Relaxed structures: P63/mmc Ti2AlC(0001) on P63/mmc Mg(0001)

13 cells of Ti2AlC(0001) on 12 of Mg(0001), with [7-5-20] along [1-100]; the film is strained by −1.1% and −1.1% in the plane and +0.6% along its normal. The learned potential PET-MAD placed the film on the substrate, for up to three pairs of terminations. DFT then relaxed up to 6 Å on each side of the interface, with the rest of the substrate held and the rest of the film rigid, and the same atoms of each slab alone.

The interface (26 Al, 26 C, 60 Mg and 52 Ti atoms), relaxed in r2SCAN+rVV10:
164
Lattice="0 10.8834 0 -9.4253 -5.4417 0 0 0 38.4" pbc="T T F"
Mg -7.854 -4.534 7.032
Mg -6.283 -1.814 7.032
Mg -3.142 -1.814 7.032
Mg -7.854 0.907 7.032
Mg -4.713 0.907 7.032
Mg -1.571 0.907 7.032
Mg -6.283 3.628 7.032
Mg -3.142 3.628 7.032
Mg 0 3.628 7.032
Mg -4.713 6.349 7.032
Mg -1.571 6.349 7.032
Mg 0 9.07 7.032
Mg -9.424 -3.629 9.648
Mg -7.853 -0.908 9.648
Mg -4.711 -0.908 9.648
Mg -9.424 1.813 9.648
Mg -6.282 1.813 9.648
Mg -3.14 1.813 9.648
Mg -7.853 4.534 9.648
Mg -4.711 4.534 9.648
Mg -1.57 4.534 9.648
Mg -6.282 7.255 9.648
Mg -3.14 7.255 9.648
Mg -1.57 9.975 9.648
Mg -7.854 -4.535 12.245
Mg -6.284 -1.814 12.245
Mg -3.142 -1.814 12.245
Mg -7.854 0.907 12.245
Mg -4.713 0.907 12.245
Mg -1.571 0.907 12.245
Mg -6.284 3.628 12.245
Mg -3.142 3.628 12.245
Mg 0 3.628 12.245
Mg -4.713 6.349 12.245
Mg -1.571 6.349 12.245
Mg 0 9.069 12.245
Mg -9.418 -3.599 14.82
Mg -6.302 -3.613 14.824
Mg -4.715 -0.907 14.777
Mg -7.891 -0.848 14.778
Mg -6.272 1.822 14.807
Mg -3.084 1.823 14.771
Mg -7.862 4.523 14.848
Mg -4.702 4.503 14.809
Mg -1.572 4.546 14.789
Mg -3.163 7.203 14.781
Mg -0.036 7.261 14.808
Mg -1.577 9.956 14.813
Mg -6.424 -1.595 17.317
Mg -4.451 0.91 17.299
Mg -3.269 8.835 17.322
Mg -7.905 -4.511 17.426
Mg -1.435 0.764 17.385
Mg -7.834 1.092 17.377
Mg -6.171 3.629 17.409
Mg -2.985 3.568 17.391
Mg -0.001 3.76 17.395
Mg -4.842 6.269 17.39
Mg -1.646 6.285 17.398
Mg -0.026 8.986 17.414
Ti -8.755 -3.006 19.986
Ti -5.82 -2.176 20.02
Ti -2.94 -1.251 20.017
Ti -8.046 -0.108 19.994
Ti -5.185 0.779 20.022
Ti -2.274 1.661 19.994
Ti -7.338 2.863 19.999
Ti -4.432 3.732 19.983
Ti -1.514 4.556 19.973
Ti -6.558 5.797 20.003
Ti -3.635 6.675 19.992
Ti -0.764 7.494 19.985
Ti -0.055 10.443 19.999
C -8.264 -4.657 21.135
C -7.54 -1.752 21.124
C -4.649 -0.884 21.132
C -1.748 -0.02 21.132
C -6.851 1.191 21.131
C -3.954 2.052 21.12
C -1.029 2.882 21.11
C -9.004 3.308 21.133
C -6.109 4.129 21.132
C -3.2 4.98 21.11
C -0.301 5.805 21.112
C -5.351 7.056 21.134
C -2.456 7.929 21.122
Ti -7.059 -3.407 22.295
Ti -9.246 -1.313 22.283
Ti -6.349 -0.479 22.297
Ti -3.45 0.384 22.296
Ti -0.543 1.219 22.291
Ti -8.527 1.618 22.291
Ti -5.63 2.462 22.294
Ti -2.724 3.308 22.282
Ti -7.793 4.555 22.295
Ti -4.881 5.389 22.291
Ti -1.985 6.233 22.283
Ti -4.152 8.327 22.297
Ti -1.262 9.174 22.294
Al -8.765 -2.977 24.567
Al -5.865 -2.14 24.567
Al -2.965 -1.303 24.567
Al -8.04 -0.047 24.567
Al -5.14 0.79 24.567
Al -2.24 1.627 24.567
Al -7.315 2.883 24.567
Al -4.415 3.72 24.567
Al -1.515 4.558 24.567
Al -6.59 5.813 24.567
Al -3.69 6.651 24.567
Al -0.79 7.488 24.567
Al -0.065 10.418 24.567
Ti -7.075 -3.397 26.823
Ti -9.25 -1.304 26.823
Ti -6.35 -0.467 26.823
Ti -3.45 0.371 26.823
Ti -0.55 1.208 26.823
Ti -8.525 1.626 26.823
Ti -5.625 2.464 26.823
Ti -2.725 3.301 26.823
Ti -7.8 4.557 26.823
Ti -4.9 5.394 26.823
Ti -2 6.231 26.823
Ti -4.175 8.324 26.823
Ti -1.275 9.161 26.823
C -8.284 -4.654 27.979
C -7.559 -1.723 27.979
C -4.659 -0.886 27.979
C -1.758 -0.049 27.979
C -6.834 1.207 27.979
C -3.934 2.044 27.979
C -1.034 2.881 27.979
C -9.009 3.3 27.979
C -6.109 4.137 27.979
C -3.209 4.974 27.979
C -0.308 5.811 27.979
C -5.384 7.067 27.979
C -2.483 7.904 27.979
Ti -8.768 -2.979 29.15
Ti -5.868 -2.142 29.15
Ti -2.967 -1.305 29.15
Ti -8.043 -0.049 29.15
Ti -5.143 0.788 29.15
Ti -2.243 1.625 29.15
Ti -7.318 2.881 29.15
Ti -4.418 3.718 29.15
Ti -1.517 4.555 29.15
Ti -6.593 5.811 29.15
Ti -3.692 6.648 29.15
Ti -0.792 7.485 29.15
Ti -0.067 10.416 29.15
Al -7.08 -3.401 31.395
Al -9.255 -1.308 31.395
Al -6.354 -0.471 31.395
Al -3.454 0.366 31.395
Al -0.554 1.204 31.395
Al -8.53 1.622 31.395
Al -5.63 2.459 31.395
Al -2.729 3.297 31.395
Al -7.804 4.552 31.395
Al -4.904 5.39 31.395
Al -2.004 6.227 31.395
Al -4.179 8.32 31.395
Al -1.279 9.157 31.395

The strained slab of P63/mmc Ti2AlC(0001) alone (26 Al, 26 C and 52 Ti atoms), relaxed in r2SCAN+rVV10:
104
Lattice="0 10.8834 0 -9.4253 -5.4417 0 0 0 25.6" pbc="T T F"
Ti -8.759 -2.986 7.093
Ti -5.859 -2.149 7.093
Ti -2.958 -1.312 7.093
Ti -8.034 -0.056 7.093
Ti -5.134 0.782 7.093
Ti -2.233 1.619 7.093
Ti -7.309 2.875 7.093
Ti -4.409 3.712 7.093
Ti -1.509 4.549 7.093
Ti -6.584 5.805 7.093
Ti -3.684 6.642 7.093
Ti -0.784 7.479 7.093
Ti -0.058 10.409 7.093
C -8.275 -4.658 8.228
C -7.55 -1.728 8.228
C -4.649 -0.891 8.227
C -1.749 -0.053 8.228
C -6.824 1.202 8.228
C -3.924 2.04 8.228
C -1.024 2.877 8.228
C -8.999 3.295 8.228
C -6.099 4.133 8.228
C -3.199 4.97 8.228
C -0.299 5.807 8.228
C -5.374 7.063 8.228
C -2.474 7.9 8.228
Ti -7.068 -3.401 9.405
Ti -9.243 -1.308 9.405
Ti -6.343 -0.471 9.405
Ti -3.443 0.366 9.405
Ti -0.543 1.204 9.405
Ti -8.518 1.622 9.405
Ti -5.618 2.459 9.405
Ti -2.718 3.296 9.405
Ti -7.793 4.552 9.405
Ti -4.893 5.389 9.405
Ti -1.993 6.227 9.405
Ti -4.168 8.32 9.405
Ti -1.268 9.157 9.405
Al -8.763 -2.978 11.68
Al -5.863 -2.141 11.68
Al -2.963 -1.304 11.68
Al -8.038 -0.048 11.68
Al -5.138 0.789 11.68
Al -2.238 1.626 11.68
Al -7.313 2.882 11.68
Al -4.413 3.719 11.68
Al -1.513 4.556 11.68
Al -6.588 5.812 11.68
Al -3.688 6.649 11.68
Al -0.788 7.487 11.68
Al -0.063 10.417 11.68
Ti -7.073 -3.398 13.936
Ti -9.248 -1.305 13.936
Ti -6.348 -0.468 13.936
Ti -3.448 0.369 13.936
Ti -0.548 1.207 13.936
Ti -8.523 1.625 13.936
Ti -5.623 2.462 13.936
Ti -2.723 3.3 13.936
Ti -7.798 4.555 13.936
Ti -4.898 5.392 13.936
Ti -1.998 6.23 13.936
Ti -4.173 8.323 13.936
Ti -1.273 9.16 13.936
C -8.282 -4.655 15.092
C -7.557 -1.725 15.092
C -4.657 -0.887 15.092
C -1.756 -0.05 15.092
C -6.832 1.205 15.092
C -3.932 2.043 15.092
C -1.032 2.88 15.092
C -9.007 3.298 15.092
C -6.107 4.136 15.092
C -3.207 4.973 15.092
C -0.306 5.81 15.092
C -5.382 7.066 15.092
C -2.482 7.903 15.092
Ti -8.766 -2.981 16.263
Ti -5.866 -2.144 16.263
Ti -2.966 -1.306 16.263
Ti -8.041 -0.051 16.263
Ti -5.141 0.787 16.263
Ti -2.24 1.624 16.263
Ti -7.316 2.88 16.263
Ti -4.415 3.717 16.263
Ti -1.515 4.554 16.263
Ti -6.591 5.81 16.263
Ti -3.691 6.647 16.263
Ti -0.79 7.484 16.263
Ti -0.065 10.414 16.263
Al -7.077 -3.402 18.509
Al -9.253 -1.309 18.509
Al -6.353 -0.472 18.509
Al -3.452 0.365 18.509
Al -0.552 1.202 18.509
Al -8.527 1.621 18.509
Al -5.627 2.458 18.509
Al -2.727 3.295 18.509
Al -7.802 4.551 18.509
Al -4.902 5.388 18.509
Al -2.002 6.225 18.509
Al -4.177 8.318 18.509
Al -1.277 9.155 18.509

The interface (26 Al, 26 C, 60 Mg and 52 Ti atoms), relaxed in r2SCAN+rVV10:
164
Lattice="0 10.8834 0 -9.4253 -5.4417 0 0 0 38.4" pbc="T T F"
Mg -7.854 -4.534 7.101
Mg -6.283 -1.814 7.101
Mg -3.142 -1.814 7.101
Mg -7.854 0.907 7.101
Mg -4.713 0.907 7.101
Mg -1.571 0.907 7.101
Mg -6.283 3.628 7.101
Mg -3.142 3.628 7.101
Mg 0 3.628 7.101
Mg -4.713 6.349 7.101
Mg -1.571 6.349 7.101
Mg 0 9.07 7.101
Mg -9.424 -3.629 9.717
Mg -7.853 -0.908 9.717
Mg -4.711 -0.908 9.717
Mg -9.424 1.813 9.717
Mg -6.282 1.813 9.717
Mg -3.14 1.813 9.717
Mg -7.853 4.534 9.717
Mg -4.711 4.534 9.717
Mg -1.57 4.534 9.717
Mg -6.282 7.255 9.717
Mg -3.14 7.255 9.717
Mg -1.57 9.975 9.717
Mg -7.854 -4.535 12.314
Mg -6.284 -1.814 12.314
Mg -3.142 -1.814 12.314
Mg -7.854 0.907 12.314
Mg -4.713 0.907 12.314
Mg -1.571 0.907 12.314
Mg -6.284 3.628 12.314
Mg -3.142 3.628 12.314
Mg 0 3.628 12.314
Mg -4.713 6.349 12.314
Mg -1.571 6.349 12.314
Mg 0 9.069 12.314
Mg -3.179 1.766 14.838
Mg -4.705 4.543 14.84
Mg -3.101 7.246 14.848
Mg -7.862 -0.895 14.903
Mg -4.72 -0.94 14.892
Mg -1.585 -0.915 14.863
Mg -9.405 1.848 14.882
Mg -0.052 1.818 14.89
Mg -6.284 1.852 14.883
Mg -1.58 4.527 14.881
Mg -7.88 4.585 14.86
Mg -6.28 7.251 14.899
Mg -3.243 3.419 17.337
Mg -6.333 3.918 17.405
Mg -4.427 6.303 17.398
Mg -7.846 -4.379 17.486
Mg -6.254 -1.813 17.471
Mg -1.75 0.811 17.473
Mg -4.922 0.858 17.479
Mg -7.872 1.006 17.468
Mg -0.039 3.533 17.454
Mg -9.404 3.747 17.48
Mg -1.383 6.232 17.485
Mg -3.069 8.961 17.483
Al -7.506 -2.665 19.883
Al -4.616 -1.837 19.888
Al -6.688 0.162 19.881
Al -3.639 1.2 19.895
Al -0.859 2.01 19.878
Al -8.919 2.254 19.882
Al -5.905 2.977 19.923
Al -3.095 4.156 19.947
Al -0.182 4.913 19.89
Al -8.153 5.07 19.889
Al -5.454 6.043 19.921
Al -2.571 7.012 19.889
Al -1.634 9.882 19.878
Ti -8.647 -3.958 22.13
Ti -5.765 -3.104 22.144
Ti -7.937 -1.014 22.145
Ti -5.026 -0.158 22.138
Ti -2.116 0.669 22.138
Ti -7.214 1.905 22.148
Ti -1.408 3.598 22.149
Ti -9.387 3.995 22.135
Ti -0.707 6.52 22.137
Ti -2.87 8.63 22.136
Ti -4.296 2.765 22.165
Ti -6.482 4.821 22.158
Ti -3.604 5.694 22.162
C -9.139 -2.276 23.292
C -6.24 -1.426 23.292
C -3.339 -0.586 23.295
C -0.435 0.236 23.293
C -8.43 0.657 23.295
C -5.516 1.5 23.303
C -2.607 2.336 23.307
C -7.699 3.579 23.304
C -4.794 4.428 23.318
C -1.901 5.268 23.304
C -6.967 6.513 23.296
C -4.075 7.37 23.304
C -1.177 8.195 23.295
Ti -7.451 -2.692 24.451
Ti -4.553 -1.845 24.453
Ti -6.729 0.24 24.454
Ti -3.822 1.079 24.457
Ti -0.918 1.912 24.454
Ti -8.909 2.328 24.454
Ti -6.005 3.165 24.465
Ti -3.099 4.008 24.466
Ti -0.203 4.843 24.454
Ti -8.177 5.258 24.454
Ti -5.281 6.103 24.462
Ti -2.382 6.943 24.456
Ti -1.65 9.869 24.45
Al -8.66 -3.941 26.739
Al -5.76 -3.104 26.739
Al -7.935 -1.011 26.739
Al -5.035 -0.174 26.739
Al -2.135 0.663 26.739
Al -7.21 1.919 26.739
Al -4.31 2.756 26.739
Al -1.409 3.593 26.739
Al -9.385 4.012 26.739
Al -6.485 4.849 26.739
Al -3.585 5.686 26.739
Al -0.684 6.523 26.739
Al -2.86 8.616 26.739
Ti -7.449 -2.689 29.005
Ti -4.549 -1.852 29.005
Ti -6.724 0.241 29.005
Ti -3.824 1.078 29.005
Ti -0.924 1.915 29.005
Ti -8.899 2.334 29.005
Ti -5.999 3.171 29.005
Ti -3.099 4.008 29.005
Ti -0.199 4.845 29.005
Ti -8.174 5.264 29.005
Ti -5.274 6.101 29.005
Ti -2.374 6.938 29.005
Ti -1.649 9.868 29.005
C -9.14 -2.271 30.161
C -6.24 -1.434 30.161
C -3.34 -0.597 30.161
C -0.439 0.24 30.161
C -8.415 0.659 30.161
C -5.514 1.496 30.161
C -2.615 2.333 30.161
C -7.69 3.589 30.161
C -4.79 4.426 30.161
C -1.889 5.264 30.161
C -6.965 6.519 30.161
C -4.064 7.357 30.161
C -1.164 8.194 30.161
Ti -8.656 -3.944 31.329
Ti -5.756 -3.107 31.329
Ti -7.931 -1.014 31.329
Ti -5.031 -0.177 31.329
Ti -2.131 0.66 31.329
Ti -7.206 1.916 31.329
Ti -4.306 2.753 31.329
Ti -1.406 3.591 31.329
Ti -9.381 4.009 31.329
Ti -6.481 4.846 31.329
Ti -3.581 5.684 31.329
Ti -0.681 6.521 31.329
Ti -2.856 8.614 31.329

The strained slab of P63/mmc Ti2AlC(0001) alone (26 Al, 26 C and 52 Ti atoms), relaxed in r2SCAN+rVV10:
104
Lattice="0 10.8834 0 -9.4253 -5.4417 0 0 0 25.6" pbc="T T F"
Al -7.452 -2.693 7.078
Al -4.552 -1.856 7.078
Al -6.727 0.237 7.078
Al -3.827 1.074 7.078
Al -0.927 1.911 7.078
Al -8.902 2.33 7.078
Al -6.002 3.167 7.078
Al -3.102 4.004 7.078
Al -0.202 4.842 7.079
Al -8.177 5.26 7.078
Al -5.277 6.097 7.078
Al -2.377 6.935 7.079
Al -1.652 9.864 7.079
Ti -8.662 -3.949 9.322
Ti -5.762 -3.111 9.322
Ti -7.937 -1.018 9.322
Ti -5.037 -0.181 9.322
Ti -2.137 0.656 9.322
Ti -7.212 1.912 9.322
Ti -4.312 2.749 9.322
Ti -1.412 3.586 9.322
Ti -9.387 4.005 9.322
Ti -6.487 4.842 9.322
Ti -3.587 5.679 9.322
Ti -0.687 6.516 9.322
Ti -2.862 8.609 9.322
C -9.146 -2.275 10.489
C -6.246 -1.438 10.49
C -3.346 -0.601 10.49
C -0.446 0.237 10.489
C -8.421 0.655 10.49
C -5.521 1.492 10.49
C -2.621 2.329 10.489
C -7.696 3.585 10.49
C -4.796 4.423 10.49
C -1.896 5.26 10.489
C -6.971 6.515 10.489
C -4.071 7.353 10.49
C -1.171 8.19 10.49
Ti -7.454 -2.694 11.635
Ti -4.553 -1.857 11.635
Ti -6.728 0.236 11.635
Ti -3.828 1.073 11.635
Ti -0.928 1.91 11.635
Ti -8.903 2.329 11.635
Ti -6.003 3.166 11.635
Ti -3.103 4.003 11.635
Ti -0.203 4.84 11.635
Ti -8.178 5.259 11.635
Ti -5.279 6.096 11.635
Ti -2.378 6.933 11.635
Ti -1.653 9.864 11.635
Al -8.662 -3.946 13.92
Al -5.762 -3.108 13.92
Al -7.937 -1.015 13.92
Al -5.037 -0.178 13.92
Al -2.137 0.659 13.92
Al -7.212 1.915 13.92
Al -4.312 2.752 13.92
Al -1.412 3.589 13.92
Al -9.387 4.008 13.92
Al -6.487 4.845 13.92
Al -3.587 5.682 13.92
Al -0.687 6.519 13.92
Al -2.862 8.612 13.92
Ti -7.451 -2.693 16.186
Ti -4.551 -1.856 16.186
Ti -6.726 0.237 16.186
Ti -3.826 1.074 16.186
Ti -0.926 1.911 16.186
Ti -8.901 2.33 16.186
Ti -6.001 3.167 16.186
Ti -3.101 4.004 16.186
Ti -0.201 4.841 16.186
Ti -8.176 5.26 16.186
Ti -5.276 6.097 16.186
Ti -2.376 6.934 16.186
Ti -1.651 9.864 16.186
C -9.142 -2.275 17.342
C -6.242 -1.438 17.342
C -3.342 -0.601 17.342
C -0.442 0.236 17.342
C -8.417 0.655 17.342
C -5.517 1.492 17.342
C -2.617 2.329 17.342
C -7.692 3.585 17.342
C -4.792 4.422 17.342
C -1.892 5.26 17.342
C -6.967 6.515 17.342
C -4.067 7.352 17.342
C -1.167 8.19 17.342
Ti -8.659 -3.948 18.51
Ti -5.759 -3.111 18.51
Ti -7.934 -1.018 18.51
Ti -5.034 -0.181 18.51
Ti -2.134 0.656 18.51
Ti -7.209 1.912 18.51
Ti -4.309 2.749 18.51
Ti -1.409 3.586 18.51
Ti -9.384 4.005 18.51
Ti -6.484 4.842 18.51
Ti -3.584 5.679 18.51
Ti -0.683 6.517 18.51
Ti -2.859 8.61 18.51
